Relaxed structures: P63/mmc Ti2GaN(0001) on I-42d MgSiAs2(110)

16 cells of Ti2GaN(0001) on 3 of MgSiAs2(110), with [10-10] along [001]; the film is strained by +4.6% and +2.9% in the plane and −2.1% along its normal. The learned potential PET-MAD placed the film on the substrate, for up to three pairs of terminations. DFT then relaxed up to 6 Å on each side of the interface, with the rest of the substrate held and the rest of the film rigid, and the same atoms of each slab alone.

The interface (66 As, 32 Ga, 33 Mg, 32 N, 33 Si and 64 Ti atoms), relaxed in r2SCAN+rVV10:
260
Lattice="-8.4044 6.5733 0 -3.5095 -13.1466 0 0 0 48" pbc="T T F"
As -9.522 -5.946 6.898
As -2.749 -5.946 6.898
As -4.381 0.627 6.898
As -5.035 -8.98 7.332
As -6.667 -2.406 7.332
As -8.299 4.167 7.332
Mg -9.073 -3.511 7.683
Mg -2.3 -3.511 7.683
Mg -3.932 3.062 7.683
Si -11.417 -6.702 7.777
Si -4.644 -6.702 7.777
Si -6.276 -0.128 7.777
As -4.5 -12.236 9.226
As -6.131 -5.662 9.226
As -7.763 0.911 9.226
Mg -8.592 -6.565 9.315
Mg -1.819 -6.565 9.315
Mg -3.451 0.008 9.315
Si -4.303 -9.877 9.39
Si -5.935 -3.303 9.39
Si -7.567 3.27 9.39
As -10.478 -2.567 9.624
As -3.705 -2.567 9.624
As -5.337 4.006 9.624
As -5.441 -9.171 11.351
As -7.073 -2.598 11.351
As -8.705 3.976 11.351
Si -7.689 -9.861 11.528
Mg -5.159 -6.578 11.507
Si -9.32 -3.288 11.528
Si -2.547 -3.288 11.528
Mg -6.791 -0.005 11.507
Mg -0.018 -0.005 11.507
As -9.481 -5.639 11.639
As -2.708 -5.639 11.639
As -4.34 0.935 11.639
As -8.669 -8.92 13.442
As -10.301 -2.346 13.442
As -3.528 -2.346 13.442
Mg -4.325 -9.86 13.592
Si -8.527 -6.573 13.592
Si -1.755 -6.573 13.592
Mg -5.957 -3.287 13.592
Si -3.386 0 13.592
Mg -7.589 3.287 13.592
As -6.284 -5.87 13.743
As -7.916 0.703 13.743
As -1.143 0.703 13.743
As -9.671 -5.87 15.528
As -2.898 -5.87 15.528
As -4.53 0.703 15.528
Si -5.141 -6.573 15.679
Mg -9.343 -3.287 15.679
Mg -2.571 -3.287 15.679
Si -6.773 0 15.679
Si 0 0 15.679
Mg -4.202 3.287 15.679
As -5.283 -8.92 15.829
As -6.915 -2.346 15.829
As -8.546 4.227 15.829
As -4.467 -12.206 17.615
As -6.099 -5.633 17.615
As -7.731 0.94 17.615
Si -4.325 -9.86 17.765
Mg -8.527 -6.573 17.765
Mg -1.755 -6.573 17.765
Si -5.957 -3.287 17.765
Mg -3.386 0 17.765
Si -7.589 3.287 17.765
As -10.487 -2.583 17.915
As -3.714 -2.583 17.915
As -5.346 3.99 17.915
As -5.468 -9.157 19.701
As -7.1 -2.583 19.701
As -8.732 3.99 19.701
Mg -5.141 -6.573 19.851
Si -9.343 -3.287 19.851
Si -2.571 -3.287 19.851
Mg -6.773 0 19.851
Mg 0 0 19.851
Si -4.202 3.287 19.851
As -9.485 -5.633 20.002
As -2.713 -5.633 20.002
As -4.344 0.94 20.002
As -8.669 -8.92 21.787
As -10.301 -2.346 21.787
As -3.528 -2.346 21.787
Mg -4.325 -9.86 21.938
Si -8.527 -6.573 21.938
Si -1.755 -6.573 21.938
Mg -5.957 -3.287 21.938
Si -3.386 0 21.938
Mg -7.589 3.287 21.938
As -6.284 -5.87 22.088
As -7.916 0.703 22.088
As -1.143 0.703 22.088
As -9.67 -5.9 23.83
As -2.873 -5.953 23.906
Mg -2.568 -3.391 23.946
Mg -9.239 -3.328 23.949
As -4.542 0.779 23.859
Si -5.142 -6.583 24.023
Si -6.77 0.009 24.013
Si -8.379 6.533 23.963
Mg -4.348 3.38 24.146
As -6.868 -2.329 24.228
As -8.613 4.199 24.163
As -5.369 -8.947 24.281
As -6.115 -5.564 25.902
Mg -3.179 -0.065 25.908
As -4.247 -12.294 25.954
As -7.708 0.886 25.981
Si -4.161 -9.916 26.104
Mg -8.539 -6.432 26.081
As -3.672 -2.609 26.136
Si -7.743 3.248 26.123
Mg -1.779 -6.584 26.233
Si -5.915 -3.183 26.218
As -10.362 -2.616 26.156
As -5.609 4.14 26.415
Mg -11.36 -6.842 27.976
Mg -5.49 -6.821 28.035
Mg -6.077 0.509 27.963
As -8.908 3.562 28.296
As -4.815 -9.643 28.387
Si -10.033 -3.2 28.373
Si -3.023 -2.651 28.353
As -6.619 -2.429 28.395
As -2.813 -5.935 28.493
As -8.825 -5.402 28.458
As -3.254 0.359 28.47
Si -5.177 3.233 28.532
Ti -5.051 -11.84 30.31
Ti -6.262 -8.939 30.31
Ti -2.256 -4.069 30.308
Ti -5.343 -3.654 30.32
Ti -8.391 -3.267 30.265
Ti -9.591 -0.339 30.32
Ti -7.586 2.132 30.284
Ti -3.136 -9.423 30.354
Ti -7.272 -6.104 30.427
Ti -10.402 -5.668 30.442
Ti -3.419 -1.195 30.437
Ti -6.53 -0.798 30.403
Ti -4.601 1.652 30.353
Ti -8.745 5.042 30.413
Ti -9.234 -8.495 30.468
Ti -4.244 -6.504 30.469
N -2.811 -7.617 31.448
N -5.11 -1.896 31.447
N -8.169 -1.477 31.422
N -9.283 1.407 31.414
N -7.379 3.881 31.448
N -3.658 -12.928 31.524
N -4.821 -10.074 31.48
N -7.857 -9.665 31.522
N -5.897 -7.221 31.536
N -8.954 -6.714 31.521
N -3.928 -4.732 31.46
N -7.013 -4.336 31.45
N -10.106 -3.908 31.493
N -2.008 -2.267 31.503
N -3.166 0.619 31.522
N -6.242 0.998 31.472
Ti -9.808 -2.128 32.55
Ti -7.913 0.334 32.543
Ti -3.394 -11.158 32.595
Ti -6.437 -10.758 32.571
Ti -4.495 -8.32 32.584
Ti -7.556 -7.877 32.605
Ti -10.626 -7.467 32.611
Ti -2.54 -5.832 32.576
Ti -5.621 -5.41 32.592
Ti -8.7 -4.979 32.594
Ti -3.693 -2.979 32.57
Ti -6.769 -2.561 32.563
Ti -1.775 -0.481 32.605
Ti -4.844 -0.099 32.587
Ti -5.992 2.775 32.584
Ti -9.029 3.189 32.558
Ga -5.011 -11.864 34.698
Ga -3.083 -9.399 34.698
Ga -6.148 -8.988 34.698
Ga -9.213 -8.577 34.698
Ga -4.22 -6.523 34.698
Ga -7.285 -6.112 34.698
Ga -10.35 -5.701 34.698
Ga -2.292 -4.058 34.698
Ga -5.357 -3.647 34.698
Ga -8.422 -3.236 34.698
Ga -3.43 -1.182 34.698
Ga -6.495 -0.771 34.698
Ga -9.56 -0.36 34.698
Ga -4.567 1.694 34.698
Ga -7.632 2.105 34.698
Ga -8.769 4.98 34.698
Ti -3.357 -11.174 36.803
Ti -6.422 -10.763 36.803
Ti -4.495 -8.298 36.803
Ti -7.56 -7.887 36.803
Ti -10.625 -7.476 36.803
Ti -2.567 -5.833 36.803
Ti -5.632 -5.422 36.803
Ti -8.697 -5.011 36.803
Ti -3.704 -2.957 36.803
Ti -6.769 -2.546 36.803
Ti -9.834 -2.135 36.803
Ti -1.776 -0.492 36.803
Ti -4.841 -0.081 36.803
Ti -7.906 0.33 36.803
Ti -5.978 2.795 36.803
Ti -9.043 3.205 36.803
N -3.62 -12.953 37.912
N -4.757 -10.077 37.912
N -7.823 -9.666 37.912
N -2.83 -7.612 37.912
N -5.895 -7.201 37.912
N -8.96 -6.79 37.912
N -3.967 -4.736 37.912
N -7.032 -4.325 37.912
N -10.097 -3.914 37.912
N -2.039 -2.271 37.912
N -5.104 -1.86 37.912
N -8.169 -1.449 37.912
N -3.176 0.605 37.912
N -6.241 1.016 37.912
N -9.306 1.426 37.912
N -7.378 3.891 37.912
Ti -5.02 -11.858 39.023
Ti -3.092 -9.393 39.023
Ti -6.157 -8.983 39.023
Ti -9.222 -8.572 39.023
Ti -4.229 -6.518 39.023
Ti -7.294 -6.107 39.023
Ti -10.36 -5.696 39.023
Ti -2.301 -4.053 39.023
Ti -5.367 -3.642 39.023
Ti -8.432 -3.231 39.023
Ti -3.439 -1.177 39.023
Ti -6.504 -0.766 39.023
Ti -9.569 -0.355 39.023
Ti -4.576 1.699 39.023
Ti -7.641 2.11 39.023
Ti -8.778 4.986 39.023
Ga -3.355 -11.17 41.147
Ga -6.42 -10.759 41.147
Ga -4.492 -8.294 41.147
Ga -7.557 -7.883 41.147
Ga -10.623 -7.472 41.147
Ga -2.564 -5.829 41.147
Ga -5.629 -5.418 41.147
Ga -8.695 -5.007 41.147
Ga -3.702 -2.953 41.147
Ga -6.767 -2.542 41.147
Ga -9.832 -2.131 41.147
Ga -1.774 -0.488 41.147
Ga -4.839 -0.077 41.147
Ga -7.904 0.334 41.147
Ga -5.976 2.799 41.147
Ga -9.041 3.209 41.147

The strained slab of P63/mmc Ti2GaN(0001) alone (32 Ga, 32 N and 64 Ti atoms), relaxed in r2SCAN+rVV10:
128
Lattice="-8.4044 6.5733 0 -3.5095 -13.1466 0 0 0 24" pbc="T T F"
Ti -5.028 -11.864 6.604
Ti -3.1 -9.399 6.604
Ti -6.165 -8.988 6.604
Ti -9.23 -8.577 6.604
Ti -4.237 -6.523 6.604
Ti -7.302 -6.112 6.604
Ti -10.367 -5.701 6.604
Ti -2.309 -4.058 6.604
Ti -5.374 -3.647 6.604
Ti -8.439 -3.237 6.604
Ti -3.446 -1.182 6.604
Ti -6.511 -0.772 6.604
Ti -9.576 -0.361 6.604
Ti -4.583 1.693 6.604
Ti -7.649 2.104 6.604
Ti -8.786 4.98 6.604
N -3.628 -12.958 7.682
N -4.765 -10.082 7.682
N -7.83 -9.671 7.682
N -2.837 -7.617 7.682
N -5.902 -7.206 7.682
N -8.967 -6.795 7.682
N -3.974 -4.741 7.682
N -7.039 -4.33 7.682
N -10.104 -3.919 7.682
N -2.046 -2.276 7.682
N -5.111 -1.865 7.682
N -8.176 -1.454 7.682
N -3.183 0.6 7.682
N -6.248 1.011 7.682
N -9.313 1.421 7.682
N -7.385 3.886 7.682
Ti -3.363 -11.177 8.798
Ti -6.428 -10.766 8.798
Ti -4.501 -8.301 8.798
Ti -7.566 -7.89 8.798
Ti -10.631 -7.479 8.798
Ti -2.573 -5.836 8.798
Ti -5.638 -5.425 8.798
Ti -8.703 -5.014 8.798
Ti -3.71 -2.96 8.798
Ti -6.775 -2.549 8.798
Ti -9.84 -2.139 8.798
Ti -1.782 -0.495 8.798
Ti -4.847 -0.084 8.798
Ti -7.912 0.326 8.798
Ti -5.984 2.791 8.798
Ti -9.049 3.202 8.798
Ga -5.018 -11.868 10.92
Ga -3.09 -9.403 10.92
Ga -6.155 -8.992 10.92
Ga -9.22 -8.581 10.92
Ga -4.227 -6.527 10.92
Ga -7.292 -6.116 10.92
Ga -10.357 -5.705 10.92
Ga -2.299 -4.062 10.92
Ga -5.364 -3.651 10.92
Ga -8.43 -3.24 10.92
Ga -3.437 -1.186 10.92
Ga -6.502 -0.775 10.92
Ga -9.567 -0.364 10.92
Ga -4.574 1.69 10.92
Ga -7.639 2.101 10.92
Ga -8.776 4.976 10.92
Ti -3.364 -11.178 13.026
Ti -6.429 -10.767 13.026
Ti -4.502 -8.302 13.026
Ti -7.567 -7.891 13.026
Ti -10.632 -7.48 13.026
Ti -2.574 -5.837 13.026
Ti -5.639 -5.426 13.026
Ti -8.704 -5.015 13.026
Ti -3.711 -2.961 13.026
Ti -6.776 -2.55 13.026
Ti -9.841 -2.139 13.026
Ti -1.783 -0.496 13.026
Ti -4.848 -0.085 13.026
Ti -7.913 0.325 13.026
Ti -5.985 2.79 13.026
Ti -9.05 3.201 13.026
N -3.627 -12.957 14.135
N -4.764 -10.081 14.135
N -7.83 -9.67 14.135
N -2.837 -7.616 14.135
N -5.902 -7.205 14.135
N -8.967 -6.794 14.135
N -3.974 -4.74 14.135
N -7.039 -4.329 14.135
N -10.104 -3.919 14.135
N -2.046 -2.275 14.135
N -5.111 -1.865 14.135
N -8.176 -1.454 14.135
N -3.183 0.601 14.135
N -6.248 1.011 14.135
N -9.313 1.422 14.135
N -7.385 3.887 14.135
Ti -5.027 -11.862 15.246
Ti -3.099 -9.398 15.246
Ti -6.164 -8.987 15.246
Ti -9.229 -8.576 15.246
Ti -4.236 -6.522 15.246
Ti -7.301 -6.111 15.246
Ti -10.367 -5.7 15.246
Ti -2.308 -4.057 15.246
Ti -5.373 -3.646 15.246
Ti -8.439 -3.235 15.246
Ti -3.446 -1.181 15.246
Ti -6.511 -0.77 15.246
Ti -9.576 -0.359 15.246
Ti -4.583 1.695 15.246
Ti -7.648 2.106 15.246
Ti -8.785 4.982 15.246
Ga -3.362 -11.174 17.369
Ga -6.427 -10.763 17.369
Ga -4.499 -8.298 17.369
Ga -7.564 -7.887 17.369
Ga -10.629 -7.476 17.369
Ga -2.571 -5.833 17.369
Ga -5.636 -5.422 17.369
Ga -8.702 -5.011 17.369
Ga -3.709 -2.957 17.369
Ga -6.774 -2.546 17.369
Ga -9.839 -2.135 17.369
Ga -1.781 -0.492 17.369
Ga -4.846 -0.081 17.369
Ga -7.911 0.33 17.369
Ga -5.983 2.795 17.369
Ga -9.048 3.205 17.369
